Relaxed structures: P6/mmm YB2(10-10) on R-3m Sb2Te3(0001)

4 cells of YB2(10-10) on 3 of Sb2Te3(0001), with [2-423] along [10-10]; the film is strained by −2.6% and −3.9% in the plane and +1.2% along its normal. The learned potential PET-MAD placed the film on the substrate, for up to three pairs of terminations. DFT then relaxed up to 6 Å on each side of the interface, with the rest of the substrate held and the rest of the film rigid, and the same atoms of each slab alone.

The interface (40 B, 18 Sb, 27 Te and 20 Y atoms), relaxed in r2SCAN+rVV10:
105
Lattice="0 7.4168 0 -6.4231 -3.7084 0 0 0 57.6" pbc="T T F"
Te -4.277 0 6.662
Te -6.418 3.709 6.662
Te -2.136 3.709 6.662
Sb -4.278 -2.469 8.354
Sb -6.419 1.239 8.354
Sb -2.137 1.239 8.354
Te -6.421 -1.234 10.326
Te -2.139 -1.234 10.326
Te -4.28 2.474 10.326
Sb -4.282 0 12.293
Sb 0 0 12.293
Sb -2.141 3.708 12.293
Te -4.282 -2.472 13.994
Te -2.141 1.236 13.994
Te 0 4.944 13.994
Te -2.141 -1.236 17.023
Te -4.282 2.472 17.023
Te 0 2.472 17.023
Sb -4.282 0 18.724
Sb 0 0 18.724
Sb -2.141 3.708 18.724
Te -4.282 -2.472 20.698
Te -2.141 1.236 20.698
Te 0 4.944 20.698
Sb -2.141 -1.236 22.672
Sb -4.282 2.472 22.672
Sb 0 2.472 22.672
Te -4.282 0 24.373
Te 0 0 24.373
Te -2.141 3.708 24.373
Te -4.282 -2.472 27.402
Te -2.141 1.236 27.402
Te 0 4.944 27.402
Sb -2.141 -1.236 29.103
Sb -4.282 2.472 29.103
Sb 0 2.472 29.103
Te -4.289 0.021 30.98
Te -0.003 7.409 31
Te -2.233 3.713 31.104
Sb -0.028 4.202 32.755
Sb -6.002 -2.282 33.496
Sb -2.297 0.467 33.792
Te -3.797 2.332 35.311
Te -1.563 5.88 35.74
Te -6.133 -1.174 36.373
Y -5.32 1.311 37.9
Y -2.283 3.041 37.938
Y -3.671 -1.555 38.015
Y -0.642 0.218 38.043
B -2.996 0.749 39.215
B -4.607 3.549 39.206
B -6.208 -1.099 39.271
B -1.369 5.344 39.26
B -5.398 -2.497 40.006
B -0.579 3.991 40
B -2.186 -0.652 40.082
B -3.798 2.144 40.062
Y -4.585 -0.173 40.99
Y -1.402 1.665 40.994
Y -6.199 2.603 41.009
Y -2.996 4.451 41.011
B -5.409 -2.485 42.018
B -2.189 -0.648 42.018
B -3.797 2.139 42.005
B -0.575 3.978 42.022
B -6.204 -1.109 42.924
B -2.994 0.745 42.93
B -4.601 3.528 42.926
B -1.387 5.382 42.926
Y -3.796 -1.572 43.9
Y -0.585 0.282 43.9
Y -5.402 1.209 43.9
Y -2.191 3.063 43.9
B -6.204 -1.107 44.879
B -2.993 0.747 44.879
B -4.599 3.528 44.879
B -1.387 5.382 44.879
B -5.402 -2.499 45.81
B -2.191 -0.645 45.81
B -3.796 2.136 45.81
B -0.585 3.99 45.81
Y -4.599 -0.182 46.808
Y -1.387 1.672 46.808
Y -6.205 2.599 46.808
Y -2.993 4.453 46.808
B -5.403 -2.501 47.819
B -2.191 -0.647 47.819
B -3.797 2.135 47.819
B -0.586 3.989 47.819
B -6.204 -1.109 48.567
B -2.992 0.745 48.567
B -4.598 3.527 48.567
B -1.386 5.381 48.567
Y -3.798 -1.573 49.881
Y -0.587 0.281 49.881
Y -5.404 1.208 49.881
Y -2.192 3.062 49.881
B -6.21 -1.111 51.28
B -2.999 0.743 51.28
B -4.604 3.524 51.28
B -1.393 5.379 51.28
B -5.405 -2.5 51.593
B -2.193 -0.646 51.593
B -3.799 2.135 51.593
B -0.588 3.99 51.593

The strained slab of P6/mmm YB2(10-10) alone (40 B and 20 Y atoms), relaxed in r2SCAN+rVV10:
60
Lattice="0 7.4168 0 -6.4231 -3.7084 0 0 0 26.88" pbc="T T F"
Y -4.015 -1.714 6.718
Y -0.804 0.141 6.718
Y -5.621 1.068 6.718
Y -2.409 2.922 6.718
B -3.213 0.604 7.817
B -0.001 2.458 7.817
B -4.818 3.385 7.817
B -1.607 5.239 7.817
B -5.621 -2.641 8.671
B -2.409 -0.787 8.671
B -4.015 1.995 8.671
B -0.804 3.849 8.671
Y -4.818 -0.323 9.634
Y -1.607 1.531 9.634
Y -3.212 4.312 9.634
Y -0.001 6.167 9.634
B -5.621 -2.641 10.646
B -2.41 -0.787 10.646
B -4.015 1.995 10.646
B -0.804 3.849 10.646
B -3.212 0.604 11.56
B -0.001 2.458 11.56
B -4.818 3.385 11.56
B -1.607 5.24 11.56
Y -4.015 -1.714 12.541
Y -0.804 0.14 12.541
Y -5.621 1.067 12.541
Y -2.41 2.921 12.541
B -3.212 0.605 13.52
B 0 2.459 13.52
B -4.818 3.386 13.52
B -1.606 5.24 13.52
B -5.621 -2.641 14.451
B -2.41 -0.787 14.451
B -4.015 1.994 14.451
B -0.804 3.849 14.451
Y -4.818 -0.324 15.448
Y -1.606 1.53 15.448
Y -3.212 4.311 15.448
Y -0.001 6.165 15.448
B -5.622 -2.643 16.459
B -2.41 -0.788 16.459
B -4.016 1.993 16.459
B -0.805 3.847 16.459
B -3.211 0.604 17.207
B 0 2.458 17.207
B -4.817 3.385 17.207
B -1.605 5.239 17.207
Y -4.017 -1.715 18.521
Y -0.806 0.139 18.521
Y -5.623 1.066 18.521
Y -2.412 2.921 18.521
B -3.218 0.601 19.92
B -0.006 2.456 19.92
B -4.823 3.383 19.92
B -1.612 5.237 19.92
B -5.624 -2.642 20.233
B -2.413 -0.788 20.233
B -4.018 1.994 20.233
B -0.807 3.848 20.233

The interface (40 B, 18 Sb, 27 Te and 20 Y atoms), relaxed in r2SCAN+rVV10:
105
Lattice="0 7.4168 0 -6.4231 -3.7084 0 0 0 57.6" pbc="T T F"
Te -4.277 0 6.955
Te -6.418 3.709 6.955
Te -2.136 3.709 6.955
Sb -4.278 -2.469 8.646
Sb -6.419 1.239 8.646
Sb -2.137 1.239 8.646
Te -6.421 -1.234 10.618
Te -2.139 -1.234 10.618
Te -4.28 2.474 10.618
Sb -4.282 0 12.586
Sb 0 0 12.586
Sb -2.141 3.708 12.586
Te -4.282 -2.472 14.287
Te -2.141 1.236 14.287
Te 0 4.944 14.287
Te -2.141 -1.236 17.316
Te -4.282 2.472 17.316
Te 0 2.472 17.316
Sb -4.282 0 19.017
Sb 0 0 19.017
Sb -2.141 3.708 19.017
Te -4.282 -2.472 20.991
Te -2.141 1.236 20.991
Te 0 4.944 20.991
Sb -2.141 -1.236 22.965
Sb -4.282 2.472 22.965
Sb 0 2.472 22.965
Te -4.282 0 24.666
Te 0 0 24.666
Te -2.141 3.708 24.666
Te -4.282 -2.472 27.695
Te -2.141 1.236 27.695
Te 0 4.944 27.695
Sb -2.141 -1.236 29.396
Sb -4.282 2.472 29.396
Sb 0 2.472 29.396
Te -6.411 3.705 31.253
Te -4.458 0.065 31.373
Te -2.211 3.722 31.492
Sb -3.862 -2.068 33.152
Sb -2.309 0.579 33.56
Sb -0.067 4.879 33.724
Te -4.136 1.993 35.319
Te -0.207 2.582 35.396
Te -1.358 6.479 35.854
B -4.565 0.998 37.282
B -1.351 2.788 37.291
B -2.868 5.637 37.332
B -6.319 3.65 37.385
B -3.781 -0.44 38.004
B -2.185 4.17 38.018
B -0.612 1.37 38.113
B -5.42 2.32 38.097
Y -6.171 0.017 38.949
Y -4.587 4.642 38.891
Y -2.967 1.878 38.994
Y -1.399 6.483 39.097
B -3.82 -0.463 40.005
B -0.577 1.399 40.015
B -5.4 2.327 40.019
B -2.208 4.159 40.007
B -4.602 0.931 40.925
B -1.391 2.789 40.923
B -6.205 3.715 40.935
B -3.013 5.56 40.92
Y -5.411 -1.385 41.903
Y -2.198 0.467 41.904
Y -3.803 3.246 41.904
Y -0.593 5.104 41.899
B -4.606 0.932 42.884
B -1.394 2.786 42.884
B -6.212 3.713 42.884
B -3 5.567 42.884
B -3.803 -0.46 43.815
B -0.592 1.394 43.815
B -5.409 2.321 43.815
B -2.197 4.175 43.815
Y -6.212 0.003 44.794
Y -3 1.857 44.794
Y -4.606 4.639 44.794
Y -1.395 6.493 44.794
B -3.803 -0.46 45.77
B -0.592 1.394 45.77
B -5.409 2.321 45.77
B -2.197 4.176 45.77
B -4.606 0.93 46.671
B -1.395 2.784 46.671
B -6.212 3.711 46.671
B -3.001 5.566 46.671
Y -5.41 -1.388 47.707
Y -2.198 0.466 47.707
Y -3.804 3.247 47.707
Y -0.592 5.101 47.707
B -4.608 0.929 48.689
B -1.396 2.783 48.689
B -6.214 3.711 48.689
B -3.002 5.565 48.689
B -3.802 -0.46 49.53
B -0.591 1.394 49.53
B -5.408 2.321 49.53
B -2.197 4.175 49.53
Y -6.211 0.005 50.692
Y -3 1.859 50.692
Y -4.605 4.64 50.692
Y -1.394 6.495 50.692

The strained slab of P6/mmm YB2(10-10) alone (40 B and 20 Y atoms), relaxed in r2SCAN+rVV10:
60
Lattice="0 7.4168 0 -6.4231 -3.7084 0 0 0 26.88" pbc="T T F"
B -3.162 5.58 6.662
B -4.781 0.977 6.903
B -1.542 2.767 6.903
B -3.975 -0.429 6.963
B -2.349 4.172 6.965
B -6.373 3.726 7.13
B -0.75 1.399 7.588
B -5.574 2.344 7.588
Y -6.372 0.017 8.564
Y -3.162 1.872 8.572
Y -4.642 4.722 8.556
Y -1.681 6.439 8.556
B -0.74 1.384 9.602
B -5.584 2.359 9.602
B -3.967 -0.439 9.89
B -2.356 4.182 9.89
B -6.373 3.726 10.482
B -4.761 0.932 10.58
B -1.562 2.811 10.58
B -3.161 5.58 10.632
Y -5.597 -1.393 11.532
Y -2.328 0.496 11.534
Y -3.995 3.247 11.534
Y -0.726 5.136 11.532
B -4.767 0.945 12.519
B -1.555 2.799 12.519
B -6.373 3.726 12.519
B -3.161 5.58 12.519
B -3.964 -0.447 13.45
B -0.753 1.407 13.45
B -5.57 2.334 13.45
B -2.359 4.188 13.45
Y -6.373 0.016 14.429
Y -3.162 1.871 14.429
Y -4.767 4.652 14.429
Y -1.556 6.506 14.429
B -3.965 -0.447 15.405
B -0.753 1.407 15.405
B -5.57 2.335 15.405
B -2.359 4.189 15.405
B -4.768 0.943 16.306
B -1.556 2.797 16.306
B -6.373 3.725 16.306
B -3.162 5.579 16.306
Y -5.571 -1.375 17.342
Y -2.359 0.479 17.342
Y -3.965 3.26 17.342
Y -0.753 5.115 17.342
B -4.769 0.942 18.324
B -1.558 2.797 18.324
B -6.375 3.724 18.324
B -3.163 5.578 18.324
B -3.964 -0.447 19.165
B -0.752 1.407 19.165
B -5.569 2.334 19.165
B -2.358 4.188 19.165
Y -6.372 0.018 20.327
Y -3.161 1.872 20.327
Y -4.766 4.654 20.327
Y -1.555 6.508 20.327

The interface (40 B, 18 Sb, 27 Te and 20 Y atoms), relaxed in r2SCAN+rVV10:
105
Lattice="0 7.4168 0 -6.4231 -3.7084 0 0 0 57.6" pbc="T T F"
Te -4.277 0 7.286
Te -6.418 3.709 7.286
Te -2.136 3.709 7.286
Sb -4.278 -2.469 8.977
Sb -6.419 1.239 8.977
Sb -2.137 1.239 8.977
Te -6.421 -1.234 10.95
Te -2.139 -1.234 10.95
Te -4.28 2.474 10.95
Sb -4.282 0 12.917
Sb 0 0 12.917
Sb -2.141 3.708 12.917
Te -4.282 -2.472 14.618
Te -2.141 1.236 14.618
Te 0 4.944 14.618
Te -2.141 -1.236 17.647
Te -4.282 2.472 17.647
Te 0 2.472 17.647
Sb -4.282 0 19.348
Sb 0 0 19.348
Sb -2.141 3.708 19.348
Te -4.282 -2.472 21.322
Te -2.141 1.236 21.322
Te 0 4.944 21.322
Sb -2.141 -1.236 23.296
Sb -4.282 2.472 23.296
Sb 0 2.472 23.296
Te -4.282 0 24.997
Te 0 0 24.997
Te -2.141 3.708 24.997
Te -4.282 -2.472 28.026
Te -2.141 1.236 28.026
Te 0 4.944 28.026
Sb -2.141 -1.236 29.727
Sb -4.282 2.472 29.727
Sb 0 2.472 29.727
Te -4.262 0.001 31.66
Te -2.129 3.721 31.669
Te -0.013 7.402 31.9
Sb -4.413 -2.545 33.668
Sb -2.298 1.097 33.688
Sb -0.198 4.879 33.695
Te -4.412 2.41 35.518
Te -0.123 2.394 35.517
Te -2.251 -1.298 35.827
B -6.212 -2.016 37.574
B -3.121 0.058 37.552
B -4.862 3.058 37.571
B -1.511 4.692 37.553
Y -5.51 0.542 37.96
Y -2.294 2.384 37.959
Y -3.862 -2.223 38.227
Y -0.739 -0.418 38.257
B -6.314 -1.757 39.236
B -4.687 2.839 39.235
B -3.102 0.077 39.255
B -1.489 4.704 39.255
B -3.892 1.474 40.107
B -0.677 3.32 40.108
B -5.495 -3.165 40.184
B -2.288 -1.314 40.232
Y -4.698 -0.841 41.12
Y -1.491 1.012 41.121
Y -6.298 1.921 41.12
Y -3.084 3.779 41.12
B -5.495 -3.166 42.126
B -2.286 -1.313 42.132
B -3.892 1.47 42.123
B -0.678 3.323 42.124
B -6.3 -1.776 43.046
B -3.088 0.078 43.046
B -4.694 2.86 43.046
B -1.482 4.714 43.046
Y -3.891 -2.239 44.025
Y -0.679 -0.385 44.025
Y -5.497 0.542 44.025
Y -2.285 2.396 44.025
B -6.299 -1.775 45.004
B -3.088 0.08 45.004
B -4.693 2.861 45.004
B -1.482 4.715 45.004
B -5.497 -3.166 45.917
B -2.285 -1.312 45.917
B -3.891 1.469 45.917
B -0.679 3.323 45.917
Y -4.693 -0.848 46.942
Y -1.482 1.006 46.942
Y -6.299 1.933 46.942
Y -3.088 3.788 46.942
B -5.495 -3.164 47.859
B -2.284 -1.31 47.859
B -3.89 1.471 47.859
B -0.678 3.325 47.859
B -6.298 -1.777 48.73
B -3.086 0.077 48.73
B -4.692 2.858 48.73
B -1.48 4.712 48.73
Y -3.885 -2.235 50.125
Y -0.673 -0.381 50.125
Y -5.49 0.547 50.125
Y -2.279 2.401 50.125
B -6.294 -1.771 50.369
B -3.082 0.084 50.369
B -4.688 2.865 50.369
B -1.476 4.719 50.369

The strained slab of P6/mmm YB2(10-10) alone (40 B and 20 Y atoms), relaxed in r2SCAN+rVV10:
60
Lattice="0 7.4168 0 -6.4231 -3.7084 0 0 0 25.92" pbc="T T F"
B -6.23 -1.748 6.609
B -3.018 0.106 6.609
B -4.624 2.887 6.609
B -1.412 4.741 6.609
Y -5.426 0.569 6.831
Y -2.215 2.424 6.831
Y -3.821 5.205 6.831
Y -0.609 7.059 6.831
B -6.228 -1.748 8.239
B -3.016 0.107 8.239
B -4.622 2.888 8.239
B -1.41 4.742 8.239
B -3.82 1.497 9.122
B -0.608 3.351 9.122
B -5.426 4.278 9.122
B -2.214 6.133 9.122
Y -4.622 -0.821 10.042
Y -1.411 1.034 10.042
Y -6.228 1.961 10.042
Y -3.016 3.815 10.042
B -3.82 1.497 11.066
B -0.608 3.351 11.066
B -5.426 4.278 11.066
B -2.214 6.132 11.066
B -6.229 -1.748 11.981
B -3.017 0.106 11.981
B -4.623 2.887 11.981
B -1.412 4.741 11.981
Y -5.426 0.569 12.96
Y -2.214 2.424 12.96
Y -3.82 5.205 12.96
Y -0.609 7.059 12.96
B -6.228 -1.747 13.939
B -3.017 0.107 13.939
B -4.623 2.889 13.939
B -1.411 4.743 13.939
B -3.82 1.497 14.852
B -0.609 3.351 14.852
B -5.426 4.278 14.852
B -2.214 6.132 14.852
Y -4.623 -0.82 15.877
Y -1.411 1.034 15.877
Y -6.229 1.961 15.877
Y -3.017 3.815 15.877
B -3.819 1.499 16.794
B -0.608 3.353 16.794
B -5.425 4.28 16.794
B -2.213 6.134 16.794
B -6.227 -1.75 17.665
B -3.015 0.104 17.665
B -4.621 2.886 17.665
B -1.41 4.74 17.665
Y -5.42 0.574 19.06
Y -2.208 2.428 19.06
Y -3.814 5.21 19.06
Y -0.602 7.064 19.06
B -6.223 -1.743 19.303
B -3.011 0.111 19.303
B -4.617 2.893 19.303
B -1.406 4.747 19.303
